Relaxed structures: P6/mmm YSi2(10-11) on Pmc21 AlInN2(010) [wurtzite (10-10)]

4 cells of YSi2(10-11) on 5 of AlInN2(010), with [1-210] along [201]; the film is strained by +4.4% and −2.1% in the plane and −1.0% along its normal. The learned potential PET-MAD placed the film on the substrate, for up to three pairs of terminations. DFT then relaxed up to 6 Å on each side of the interface, with the rest of the substrate held and the rest of the film rigid, and the same atoms of each slab alone.

The strained slab of P6/mmm YSi2(10-11) alone (40 Si and 20 Y atoms), relaxed in r2SCAN+rVV10:
60
Lattice="-6.5761 5.3682 0 -3.288 -10.7364 0 0 0 25.6" pbc="T T F"
Si -4.24 -7.513 7.111
Si -7.528 -4.829 7.11
Si -2.596 -2.144 7.11
Si -5.884 0.539 7.111
Y -2.316 -5.182 7.766
Y -5.604 -2.498 7.766
Y -0.672 0.186 7.766
Y -3.959 2.87 7.766
Si -5.332 -5.508 7.922
Si -8.62 -2.824 7.923
Si -3.688 -0.14 7.922
Si -6.977 2.544 7.923
Si -4.457 -4.437 9.834
Si -7.745 -1.753 9.834
Si -2.812 0.931 9.834
Si -6.1 3.615 9.834
Y -4.216 -7.513 10.257
Y -7.504 -4.829 10.257
Y -2.572 -2.145 10.257
Y -5.861 0.539 10.257
Si -2.358 -5.223 10.603
Si -5.646 -2.539 10.602
Si -0.714 0.145 10.603
Si -4.002 2.829 10.603
Si -3.055 -9.443 12.382
Si -6.343 -6.759 12.382
Si -1.411 -4.075 12.382
Si -4.699 -1.391 12.382
Y -4.466 -4.46 12.8
Y -7.754 -1.776 12.8
Y -2.822 0.908 12.8
Y -6.11 3.592 12.8
Si -4.229 -7.525 13.214
Si -7.517 -4.841 13.214
Si -2.585 -2.157 13.214
Si -5.873 0.527 13.214
Si -3.255 -6.331 14.979
Si -6.543 -3.647 14.979
Si -1.611 -0.962 14.979
Si -4.899 1.722 14.979
Y -3.041 -9.418 15.381
Y -6.329 -6.734 15.381
Y -1.397 -4.05 15.381
Y -4.685 -1.366 15.381
Si -4.428 -4.412 15.783
Si -7.716 -1.728 15.783
Si -2.784 0.956 15.783
Si -6.072 3.64 15.783
Si -5.194 -8.705 17.719
Si -8.482 -6.021 17.719
Si -3.55 -3.337 17.719
Si -6.838 -0.652 17.719
Y -3.308 -6.388 17.872
Y -6.596 -3.704 17.872
Y -1.664 -1.02 17.872
Y -4.952 1.664 17.872
Si -3.042 -9.424 18.531
Si -6.33 -6.739 18.531
Si -1.398 -4.055 18.531
Si -4.686 -1.371 18.531
